Relaxed structures from a DFT study of CH3CCHC adsorbed on Ni/Si-terminated NiSi(010) (axes b < a < c)

They can include metastable forms and reference structures, such as a clean host or a free molecule. Learned potentials proposed many of the starting structures, and made any amorphous part.

A slab (C4H4Ni40Si40), relaxed in rev-vdW-DF2 with the first 32 atoms held:
88
Lattice="11.2008 0 0 -5.6004 10.3126 0 0 0 22.5" pbc="T T F"
Ni 1.742 0.04 6
Ni 7.342 0.04 6
Si -0.473 0.931 6
Si 5.128 0.931 6
Ni 1.058 2.618 6
Ni 6.659 2.618 6
Si 3.273 3.509 6
Si 8.873 3.509 6
Ni 1.742 5.196 6
Ni 7.343 5.196 6
Si -0.473 6.087 6
Si 5.128 6.087 6
Ni 1.058 7.774 6
Ni 6.659 7.774 6
Si -2.328 8.666 6
Si 3.273 8.666 6
Si 2.328 1.647 7.682
Si 7.928 1.647 7.682
Ni -1.058 2.538 7.682
Ni 4.542 2.538 7.682
Si 0.473 4.225 7.682
Si 6.073 4.225 7.682
Ni -1.742 5.117 7.682
Ni 3.858 5.117 7.682
Si -3.273 6.803 7.682
Si 2.328 6.803 7.682
Ni -1.058 7.695 7.682
Ni 4.542 7.695 7.682
Si 0.473 9.382 7.682
Si 6.073 9.382 7.682
Ni -1.742 10.273 7.682
Ni 3.858 10.273 7.682
Si -0.458 0.902 9.35
Ni 1.058 2.622 9.332
Si 3.25 3.527 9.332
Si 8.85 3.535 9.332
Ni 1.752 5.229 9.333
Ni 6.655 7.777 9.341
Ni 1.748 0.035 9.377
Ni 7.349 0.05 9.364
Si 5.14 0.915 9.352
Ni 6.664 2.625 9.379
Ni 7.337 5.216 9.375
Si -0.486 6.122 9.358
Si 5.111 6.102 9.358
Ni 1.05 7.793 9.383
Si -2.321 8.655 9.373
Si 3.274 8.687 9.367
Ni -1.038 2.54 10.89
Si 7.99 1.641 11.042
Si 2.333 1.662 11.028
Ni 4.537 2.525 10.96
Si 6.022 4.246 11.021
Si 0.474 4.258 10.951
Ni 3.834 5.123 11.047
Ni 4.512 7.698 11.035
Si 0.437 9.385 11.034
Si 6.068 9.351 11.031
Ni -1.708 5.127 11.062
Si -3.289 6.809 11.058
Si 2.316 6.779 11.065
Ni -1.117 7.697 11.12
Ni -1.75 10.271 11.063
Ni 3.915 10.29 11.113
Ni 6.654 2.652 12.501
Ni 1.037 7.796 12.548
Ni 1.656 0.127 12.578
Ni 7.327 0.067 12.556
Ni 1.076 2.716 12.583
Si 3.282 3.442 12.639
Si 8.802 3.483 12.622
Ni 1.742 5.152 12.647
Ni 7.323 5.213 12.552
Ni 6.631 7.812 12.607
Si 5.197 0.931 12.685
Si -0.426 6.03 12.734
Si 5.202 6.05 12.697
Si 3.167 8.63 12.677
Si -2.479 8.706 12.723
Si -0.479 0.961 12.837
C -0.905 2.692 13.484
C 0.196 4.948 14.143
C 0.024 3.503 14.224
H 0.569 3.025 15.053
H 1.041 6.648 15.22
C 0.759 5.599 15.39
H 1.648 5.058 15.761
H 0.005 5.576 16.198

A slab (C4H4Ni40Si40), relaxed in rev-vdW-DF2 with the first 32 atoms held:
88
Lattice="11.2008 0 0 -5.6004 10.3126 0 0 0 22.5" pbc="T T F"
Ni 1.742 0.04 6
Ni 7.342 0.04 6
Si -0.473 0.931 6
Si 5.128 0.931 6
Ni 1.058 2.618 6
Ni 6.659 2.618 6
Si 3.273 3.509 6
Si 8.873 3.509 6
Ni 1.742 5.196 6
Ni 7.343 5.196 6
Si -0.473 6.087 6
Si 5.128 6.087 6
Ni 1.058 7.774 6
Ni 6.659 7.774 6
Si -2.328 8.666 6
Si 3.273 8.666 6
Si 2.328 1.647 7.682
Si 7.928 1.647 7.682
Ni -1.058 2.538 7.682
Ni 4.542 2.538 7.682
Si 0.473 4.225 7.682
Si 6.073 4.225 7.682
Ni -1.742 5.117 7.682
Ni 3.858 5.117 7.682
Si -3.273 6.803 7.682
Si 2.328 6.803 7.682
Ni -1.058 7.695 7.682
Ni 4.542 7.695 7.682
Si 0.473 9.382 7.682
Si 6.073 9.382 7.682
Ni -1.742 10.273 7.682
Ni 3.858 10.273 7.682
Ni 7.356 0.042 9.342
Ni 1.745 0.058 9.341
Si 5.17 0.936 9.309
Si -0.468 0.967 9.336
Ni 6.681 2.629 9.339
Si 3.249 3.547 9.329
Si -2.347 8.654 9.34
Ni 1.039 2.64 9.369
Si 8.903 3.506 9.403
Ni 1.722 5.207 9.375
Ni 7.357 5.207 9.37
Si -0.487 6.076 9.376
Si 5.128 6.111 9.366
Ni 1.054 7.772 9.38
Ni 6.655 7.787 9.355
Si 3.259 8.643 9.351
Ni 4.536 2.553 10.928
Ni -1.72 10.275 10.929
Si 2.38 1.67 10.989
Si 6.059 4.218 10.981
Ni -1.071 7.691 11.024
Ni 4.509 7.717 11.034
Si 0.425 9.405 10.999
Si 6.073 9.402 10.993
Ni 3.873 10.259 10.95
Si 7.909 1.615 11.058
Si 0.44 4.178 11.076
Ni -1.744 5.121 11.102
Ni 3.893 5.136 11.057
Si -3.29 6.828 11.069
Si 2.346 6.8 11.055
Ni -1.106 2.482 11.172
Ni 1.852 0.085 12.495
Ni 1.089 7.881 12.544
Ni 7.176 0.104 12.587
Ni 1.114 2.597 12.577
Ni 6.574 2.653 12.559
Ni 1.784 5.179 12.552
Ni 7.269 5.242 12.557
Si -0.304 6.099 12.642
Si -0.327 0.788 12.725
Si 5.02 0.959 12.693
Si 3.27 3.421 12.696
Si 8.703 3.497 12.693
Ni 6.619 7.893 12.65
Si -2.37 8.641 12.666
Si 5.14 5.925 12.812
Si 3.22 8.786 12.818
C 4.667 7.592 13.439
C 4.454 9.907 14
C 5.285 8.645 14.172
H 8.833 1.031 15.099
H 5.931 8.513 15.052
C 9.511 0.185 15.295
H 10.336 0.556 15.928
H 3.352 9.746 15.877
